Relaxed surfaces of Hf3Ti7O20 (P21/c)

Miller indices refer to the conventional cell with roughly a = 25.4 Å, b = 4.7 Å, c = 5.6 Å, beta = 90.3°. A slab's termination, or an adsorbate's site, needn't be the most stable one. Unless it was free, the lattice is the bulk crystal's, which may come from another functional.

A (010) slab (18 Hf, 120 O and 42 Ti atoms), relaxed in r2SCAN:
180
Lattice="5.5787 0 0 0.0723 25.4165 0 0 0 28.588" pbc="T T F"
O 5.327 1.822 7.457
O 3.599 4.16 7.49
O 2.011 6.609 7.455
O 0.322 9.488 7.486
O 2.543 14.25 7.538
O 0.959 16.719 7.463
O 4.84 19.586 7.462
O 3.112 21.926 7.489
O 1.521 24.371 7.451
O 4.165 11.833 7.55
Hf 0.091 0.091 8.4
Hf 0.656 7.745 8.407
Hf 5.178 17.855 8.408
Ti 4.079 2.666 8.457
Ti 2.395 5.141 8.456
Ti 4.656 10.325 8.498
Ti 2.964 12.767 8.549
Ti 1.34 15.262 8.478
Ti 3.592 20.435 8.459
Ti 1.907 22.907 8.454
O 3.818 0.76 9.139
O 3.327 18.528 9.141
O 4.386 8.414 9.154
O 2.191 3.267 9.307
O 0.546 5.764 9.291
O 2.756 10.918 9.347
O 1.127 13.396 9.35
O 5.077 15.882 9.311
O 1.702 21.035 9.307
O 5.635 23.531 9.287
O 3.434 5.798 9.819
O 2.384 15.92 9.832
O 2.944 23.566 9.818
O 1.09 0.806 9.907
O 5.069 3.317 9.867
O 1.655 8.451 9.919
O 0.056 10.972 9.908
O 4.01 13.439 9.906
O 0.598 18.578 9.912
O 4.579 21.088 9.87
Ti 5.15 5.097 10.697
Ti 4.108 15.224 10.735
Ti 4.661 22.87 10.699
Hf 2.828 0.037 10.763
Ti 1.246 2.681 10.754
Hf 3.392 7.684 10.771
Ti 1.791 10.316 10.792
Ti 0.155 12.773 10.767
Hf 2.338 17.81 10.763
Ti 0.756 20.454 10.756
O 1.044 4.347 11.644
O 5.04 6.796 11.606
O 3.983 16.931 11.615
O 0.556 22.121 11.644
O 4.552 24.574 11.6
O 2.676 1.873 11.684
O 3.233 9.513 11.705
O 1.622 11.978 11.693
O 5.561 14.462 11.67
O 2.187 19.646 11.686
O 5.454 1.875 12.18
O 3.821 4.324 12.213
O 0.432 9.512 12.185
O 4.394 11.977 12.242
O 2.767 14.438 12.228
O 4.965 19.649 12.181
O 3.333 22.101 12.214
O 2.249 6.793 12.262
O 1.192 16.924 12.257
O 1.76 24.57 12.26
Hf 0.034 0.025 13.115
Ti 4.022 2.638 13.105
Hf 0.593 7.662 13.117
Ti 4.581 10.286 13.129
Hf 5.122 17.799 13.123
Ti 3.534 20.416 13.103
Ti 2.365 5.067 13.172
Ti 2.934 12.738 13.157
Ti 1.327 15.205 13.162
Ti 1.875 22.844 13.174
O 3.91 0.852 13.952
O 2.291 3.342 14.04
O 4.477 8.497 13.963
O 2.865 10.997 14.047
O 1.238 13.469 14.037
O 3.421 18.631 13.954
O 1.802 21.119 14.04
O 0.682 5.794 14.067
O 5.207 15.932 14.071
O 0.191 23.571 14.064
O 5.081 3.342 14.548
O 3.471 5.794 14.521
O 0.076 10.997 14.541
O 2.417 15.932 14.517
O 4.592 21.119 14.548
O 2.98 23.571 14.524
O 1.121 0.852 14.636
O 1.688 8.497 14.625
O 4.028 13.469 14.551
O 0.632 18.631 14.634
Ti 5.155 5.067 15.416
Ti 0.144 12.738 15.431
Ti 4.116 15.205 15.426
Ti 4.665 22.844 15.414
Hf 2.823 0.025 15.473
Ti 1.233 2.638 15.483
Hf 3.383 7.662 15.471
Ti 1.792 10.286 15.459
Hf 2.333 17.799 15.465
Ti 0.745 20.416 15.485
O 5.038 6.793 16.326
O 1.605 11.977 16.346
O 3.981 16.924 16.331
O 4.549 24.57 16.328
O 2.664 1.875 16.408
O 1.032 4.324 16.375
O 3.222 9.512 16.403
O 5.556 14.438 16.36
O 2.176 19.649 16.407
O 0.543 22.101 16.374
O 5.465 1.873 16.904
O 3.833 4.347 16.944
O 0.444 9.513 16.883
O 4.411 11.978 16.895
O 2.772 14.462 16.918
O 4.976 19.646 16.902
O 3.345 22.121 16.944
O 2.25 6.796 16.982
O 1.194 16.931 16.973
O 1.763 24.574 16.988
Hf 0.039 0.037 17.825
Ti 4.036 2.681 17.834
Hf 0.603 7.684 17.817
Ti 4.581 10.316 17.796
Ti 2.945 12.773 17.821
Hf 5.127 17.81 17.825
Ti 3.546 20.454 17.832
Ti 2.36 5.097 17.891
Ti 1.319 15.224 17.853
Ti 1.872 22.87 17.889
O 3.88 0.806 18.681
O 2.28 3.317 18.72
O 4.444 8.451 18.669
O 2.845 10.972 18.68
O 1.221 13.439 18.682
O 3.388 18.578 18.676
O 1.79 21.088 18.718
O 0.645 5.798 18.769
O 5.173 15.92 18.756
O 0.155 23.566 18.77
O 5.546 10.918 19.241
O 3.917 13.396 19.238
O 4.981 3.267 19.281
O 3.336 5.764 19.297
O 2.287 15.882 19.277
O 4.492 21.035 19.281
O 2.846 23.531 19.301
O 1.029 0.76 19.449
O 1.597 8.414 19.434
O 0.537 18.528 19.447
Ti 0.174 12.767 20.039
Ti 1.29 2.666 20.131
Ti 5.185 5.141 20.132
Ti 1.866 10.325 20.09
Ti 4.13 15.262 20.109
Ti 0.802 20.435 20.129
Ti 4.696 22.907 20.134
Hf 2.88 0.091 20.188
Hf 3.445 7.745 20.181
Hf 2.388 17.855 20.18
O 1.376 11.833 21.038
O 5.332 14.25 21.05
O 2.538 1.822 21.131
O 0.81 4.16 21.098
O 4.801 6.609 21.133
O 3.111 9.488 21.102
O 3.748 16.719 21.125
O 2.051 19.586 21.126
O 0.323 21.926 21.099
O 4.31 24.371 21.137

A (301) slab (18 Hf, 120 O and 42 Ti atoms), relaxed in r2SCAN:
180
Lattice="4.6756 0 0 0 30.3921 0 0 0 28.528" pbc="T T F"
O 0.603 7.49 7.387
O 0.603 16.644 7.406
O 0.613 28.727 7.415
O 0.814 1.67 7.468
O 0.634 4.6 7.482
O 0.808 10.827 7.465
O 0.63 13.755 7.493
O 0.807 19.984 7.494
O 0.615 22.923 7.534
O 0.651 25.836 7.556
Hf 0.124 0.013 8.384
Ti 0.197 3.083 8.418
Hf 0.122 9.164 8.375
Ti 0.195 12.235 8.424
Hf 0.121 18.316 8.395
Ti 0.173 6.09 8.451
Ti 0.173 15.242 8.469
Ti 0.193 21.388 8.462
Ti 0.16 24.381 8.544
Ti 0.188 27.343 8.505
O 3.645 1.606 9.145
O 3.646 10.756 9.148
O 3.647 19.906 9.176
O 3.617 4.625 9.263
O 3.633 7.597 9.269
O 3.618 13.776 9.279
O 3.634 16.747 9.29
O 3.621 22.922 9.338
O 3.64 25.886 9.331
O 3.644 28.84 9.302
O 1.398 6.139 9.834
O 1.429 9.086 9.801
O 1.428 18.231 9.822
O 1.43 30.327 9.813
O 1.34 3.16 9.855
O 1.34 12.31 9.861
O 1.399 15.286 9.852
O 1.341 21.456 9.89
O 1.397 24.423 9.903
O 1.412 27.383 9.88
Ti 2.447 4.678 10.645
Hf 2.395 1.541 10.738
Ti 2.506 7.616 10.744
Hf 2.389 10.69 10.738
Ti 2.449 13.824 10.661
Ti 2.457 22.973 10.737
Ti 2.476 25.917 10.749
Ti 2.506 16.761 10.765
Hf 2.383 19.835 10.757
Ti 2.497 28.861 10.764
O 3.22 3.186 11.626
O 3.279 6.137 11.606
O 3.3 9.077 11.625
O 3.221 12.329 11.637
O 3.279 15.281 11.626
O 3.297 18.221 11.649
O 3.294 30.325 11.64
O 3.212 21.464 11.679
O 3.267 24.438 11.663
O 3.27 27.396 11.666
O 0.855 1.451 12.138
O 0.856 10.598 12.146
O 0.966 4.724 12.182
O 0.926 7.668 12.191
O 0.965 13.868 12.201
O 0.925 16.809 12.214
O 0.852 19.738 12.168
O 0.957 23.009 12.223
O 0.915 25.954 12.218
O 0.918 28.897 12.215
Hf 0.029 3.091 13.074
Ti 0.156 6.157 13.056
Ti 0.091 9.106 13.143
Hf 0.031 12.234 13.09
Ti 0.153 15.296 13.08
Hf 0.037 21.374 13.117
Ti 0.136 24.448 13.109
Ti 0.124 27.409 13.125
Ti 0.112 30.352 13.145
Ti 0.091 18.246 13.165
O 3.731 1.471 13.988
O 3.825 4.723 13.988
O 3.752 7.683 13.99
O 3.726 10.614 13.992
O 3.822 13.862 14.008
O 3.751 16.823 14.012
O 3.73 19.753 14.019
O 3.824 23.005 14.032
O 3.762 25.974 14.019
O 3.771 28.926 14.006
O 1.424 0.026 14.509
O 1.486 2.995 14.496
O 1.392 6.247 14.509
O 1.413 9.176 14.516
O 1.484 12.137 14.52
O 1.389 15.386 14.536
O 1.415 18.317 14.538
O 1.488 21.277 14.54
O 1.393 24.528 14.54
O 1.434 27.465 14.522
Ti 2.474 1.552 15.419
Hf 2.375 4.626 15.411
Ti 2.429 7.754 15.363
Ti 2.491 10.703 15.448
Hf 2.369 13.765 15.438
Ti 2.429 16.894 15.385
Ti 2.45 26.039 15.383
Ti 2.462 28.983 15.403
Ti 2.494 19.843 15.472
Hf 2.367 22.909 15.454
O 3.253 0.046 16.31
O 3.295 2.991 16.305
O 3.263 9.191 16.314
O 3.303 12.131 16.327
O 3.264 18.331 16.337
O 3.304 21.276 16.346
O 3.256 27.495 16.313
O 3.19 6.262 16.36
O 3.194 15.402 16.382
O 3.193 24.548 16.39
O 0.874 4.535 16.849
O 0.929 1.562 16.865
O 0.959 7.779 16.879
O 0.942 10.718 16.902
O 0.883 13.671 16.891
O 0.962 16.923 16.903
O 0.941 19.862 16.922
O 0.883 22.813 16.902
O 0.956 26.066 16.888
O 0.932 28.995 16.862
Ti 0.138 0.082 17.779
Ti 0.119 3.026 17.791
Hf 0.045 6.165 17.77
Ti 0.168 9.238 17.762
Hf 0.051 15.309 17.79
Ti 0.168 18.384 17.784
Hf 0.057 24.459 17.79
Ti 0.159 27.53 17.764
Ti 0.111 12.176 17.867
Ti 0.109 21.322 17.883
O 3.735 1.576 18.625
O 3.679 4.543 18.638
O 3.75 29.009 18.648
O 3.766 7.769 18.706
O 3.737 10.714 18.676
O 3.678 13.69 18.667
O 3.767 16.913 18.727
O 3.736 19.861 18.694
O 3.678 22.84 18.673
O 3.768 26.065 18.715
O 1.302 0.114 19.197
O 1.283 3.078 19.19
O 1.296 9.253 19.238
O 1.281 12.224 19.249
O 1.306 27.552 19.226
O 1.296 18.403 19.259
O 1.28 21.374 19.265
O 1.309 6.093 19.352
O 1.308 15.243 19.38
O 1.307 24.394 19.383
Ti 2.497 1.619 19.984
Ti 2.526 29.049 20.023
Ti 2.531 4.612 20.066
Hf 2.459 7.683 20.133
Ti 2.511 10.757 20.059
Ti 2.533 13.764 20.104
Ti 2.511 19.91 20.077
Ti 2.535 22.916 20.11
Hf 2.462 25.987 20.144
Hf 2.459 16.835 20.153
O 2.989 0.163 20.972
O 2.952 3.077 20.994
O 3.145 6.015 21.034
O 2.968 12.244 21.035
O 2.972 21.4 21.046
O 2.941 9.356 21.122
O 3.146 15.172 21.063
O 2.941 18.509 21.141
O 3.152 24.329 21.06
O 2.95 27.664 21.113

A (201) slab (12 Hf, 80 O and 28 Ti atoms), relaxed in r2SCAN:
120
Lattice="4.6756 0 0 0 27.7286 0 0 0 27.0939" pbc="T T F"
O 1.9 10.836 7.498
O 1.519 14.204 8.082
O 0.466 2.871 8.435
O 3.5 8.051 8.571
Ti 2.434 9.537 8.646
O 1.701 17.043 8.61
Hf 2.205 12.441 8.704
O 0.872 6.228 8.964
O 1.637 19.876 9.093
Ti 2.133 15.404 9.308
O 1.671 22.733 9.396
O 3.513 0.103 9.517
O 3.398 10.832 9.491
Ti 4.588 1.579 9.589
Hf 0.169 4.473 9.631
O 0.977 9.182 9.708
O 3.351 13.824 9.764
Ti 4.629 7.458 9.887
Ti 2.152 18.3 9.856
O 1.473 25.981 9.932
O 0.925 12.077 10.114
Ti 2.118 21.202 10.262
O 3.634 2.903 10.416
O 3.368 16.728 10.398
O 1.369 1.248 10.648
O 3.686 5.897 10.649
Hf 2.179 24.211 10.62
O 0.98 15.213 10.72
O 3.353 19.645 10.833
Ti 2.369 27.233 10.827
O 1.438 4.152 11.046
Ti 4.649 10.368 10.99
O 0.923 18.105 11.207
O 3.673 8.855 11.343
Hf 4.642 13.461 11.305
O 3.349 22.559 11.264
O 1.357 7.328 11.639
O 0.907 21.027 11.632
O 3.338 25.692 11.594
Ti 4.521 16.544 11.808
Ti 2.389 2.474 11.925
O 3.744 11.744 11.976
O 0.893 23.94 12.032
Hf 2.357 5.6 12.218
O 1.393 10.244 12.24
Ti 4.51 19.455 12.249
O 3.36 0.951 12.276
O 3.78 14.914 12.496
O 0.993 27.139 12.574
Ti 2.25 8.573 12.691
O 1.468 13.14 12.735
Ti 4.478 22.365 12.74
O 3.281 3.857 12.897
O 3.714 17.847 12.927
O 0.96 2.343 13.163
Hf 4.629 25.434 13.161
O 1.355 16.313 13.296
O 3.214 7.02 13.429
O 3.713 20.764 13.372
Ti 2.434 11.582 13.49
Ti 0.096 0.684 13.604
O 0.876 5.246 13.665
O 1.375 19.231 13.722
O 3.692 23.682 13.798
O 3.297 9.923 13.931
Hf 2.291 14.561 13.933
O 0.943 8.409 14.197
O 1.376 22.148 14.167
Ti 4.588 3.693 14.403
Ti 2.14 17.63 14.354
O 3.806 26.855 14.359
O 3.331 12.856 14.52
O 1.443 25.081 14.598
O 1.022 11.316 14.818
Ti 2.172 20.54 14.845
O 3.731 2.022 14.854
Hf 0.019 6.666 14.876
O 1.406 0.522 15.118
O 3.231 16.055 15.062
Ti 0.051 9.792 15.169
Ti 2.183 23.451 15.286
O 3.695 4.938 15.455
O 1 14.303 15.5
O 3.245 18.968 15.462
O 1.335 3.411 15.751
O 1.011 17.436 15.83
Hf 2.304 26.534 15.789
O 3.261 21.89 15.887
O 3.776 8.114 16.048
Ti 2.311 1.898 16.104
Ti 0.031 12.761 16.267
O 1.016 20.35 16.261
O 1.348 6.369 16.445
O 3.707 11.018 16.446
O 3.317 24.782 16.374
Hf 4.517 15.784 16.474
O 1.296 9.363 16.678
O 1.03 23.267 16.696
Ti 4.455 18.793 16.832
O 3.263 0.189 16.98
Ti 2.291 4.808 17.207
O 3.811 14.013 17.162
Ti 4.49 21.695 17.238
O 1.013 26.171 17.33
O 3.315 3.084 17.385
Hf 2.507 7.794 17.463
Ti 2.251 10.688 17.505
O 1.06 1.434 17.603
O 1.175 12.163 17.577
O 4.009 17.261 17.698
Ti 4.471 24.591 17.786
O 3.974 20.119 18
O 3.21 6.038 18.13
Ti 0.096 2.729 18.448
Hf 4.542 27.554 18.39
O 1.163 4.215 18.523
O 4.039 22.952 18.484
O 2.804 9.395 18.659
O 3.857 25.79 19.012
O 4.237 1.431 19.596

A (101) slab (12 Hf, 80 O and 28 Ti atoms), relaxed in r2SCAN:
120
Lattice="4.6756 0 0 0 26.0061 0 0 0 26.0834" pbc="T T F"
O 1.842 25.267 7.409
O 1.809 12.541 7.624
O 0.529 7.077 7.93
O 3.474 9.546 7.869
O 3.468 22.343 7.927
O 0.727 20.427 7.972
Ti 2.461 10.96 8.332
O 3.501 17.145 8.34
Ti 2.407 23.795 8.293
O 3.509 4.244 8.501
O 1.439 2.435 8.586
Hf 0.01 18.694 8.628
O 1.517 15.288 8.654
Hf 2.14 0.602 8.907
Ti 4.585 5.677 8.874
Ti 2.126 13.619 9.088
Ti 4.615 21.603 9.13
Hf 4.657 8.558 9.174
O 1.078 10.342 9.345
O 0.961 23.239 9.269
O 3.408 12.05 9.426
O 3.369 24.912 9.353
Ti 2.391 3.467 9.714
Ti 2.545 16.377 9.682
O 3.685 19.918 9.746
O 1.417 18.063 9.756
O 1.356 5.154 9.863
O 3.619 6.873 9.858
O 3.317 1.777 10.163
O 3.398 14.731 10.211
O 0.884 25.995 10.237
O 0.95 13.092 10.381
O 1.4 7.906 10.715
O 3.741 9.719 10.789
Ti 4.634 11.403 10.838
O 1.372 21.037 10.837
O 3.646 22.628 10.791
Ti 4.581 24.229 10.815
O 3.445 17.463 11.223
Hf 2.363 19.235 11.243
O 3.361 4.606 11.338
Ti 2.297 6.218 11.28
O 0.978 2.994 11.405
O 0.951 15.847 11.407
Hf 4.643 1.205 11.661
Ti 4.623 14.273 11.676
O 3.729 12.516 12.024
O 1.356 23.816 11.969
O 3.703 25.368 11.981
Hf 2.264 9.103 12.096
O 1.296 10.945 12.082
Ti 2.205 22.113 12.087
O 0.945 5.765 12.529
O 3.24 7.32 12.528
O 0.901 18.667 12.505
Ti 0.025 4.073 12.579
Ti 0.011 16.936 12.599
O 3.209 20.477 12.576
O 1.423 0.558 13.013
O 3.723 15.281 12.993
O 3.761 2.395 13.07
O 1.385 13.678 13.091
O 0.871 8.482 13.507
Ti 2.348 12.023 13.484
Ti 2.362 24.886 13.504
O 3.239 10.292 13.578
O 0.902 21.64 13.556
O 3.283 23.194 13.554
Ti 4.542 6.846 13.996
O 3.634 18.014 14.001
Hf 4.602 19.856 13.988
O 1.366 3.592 14.103
O 3.694 5.143 14.115
O 1.391 16.443 14.059
Hf 2.305 1.748 14.422
Ti 2.285 14.686 14.407
O 3.289 13.112 14.676
O 1.024 24.353 14.746
O 3.316 25.965 14.678
Hf 0.025 9.724 14.84
Ti 4.635 22.741 14.804
O 1.107 11.496 14.861
O 3.71 7.922 15.247
Ti 2.296 17.556 15.246
Ti 2.243 4.731 15.269
O 1.308 6.331 15.293
O 1.403 19.24 15.295
O 3.737 21.053 15.368
O 3.288 15.867 15.702
O 3.222 2.964 15.847
O 0.979 1.176 15.921
O 1.06 14.228 15.873
O 1.281 22.086 16.226
O 3.693 23.805 16.221
O 1.347 9.041 16.337
O 3.755 10.896 16.328
Ti 0.208 12.582 16.401
Ti 0.054 25.492 16.369
O 1.031 4.047 16.731
O 1.07 16.909 16.657
O 3.416 18.617 16.738
O 3.298 5.72 16.814
Hf 2.319 20.401 16.909
Ti 2.277 7.356 16.954
Ti 4.464 15.34 16.995
Hf 4.478 2.351 17.177
Ti 2.248 23.282 17.21
O 3.855 13.671 17.429
O 3.777 0.518 17.498
Hf 2.348 10.265 17.455
O 1.171 24.715 17.583
O 1.163 11.814 17.743
Ti 0.07 5.164 17.791
Ti 0.123 17.999 17.751
O 3.065 8.532 18.111
O 1.13 6.616 18.157
O 1.136 19.413 18.214
O 2.867 21.882 18.153
O 4.147 16.418 18.459
O 4.179 3.692 18.674
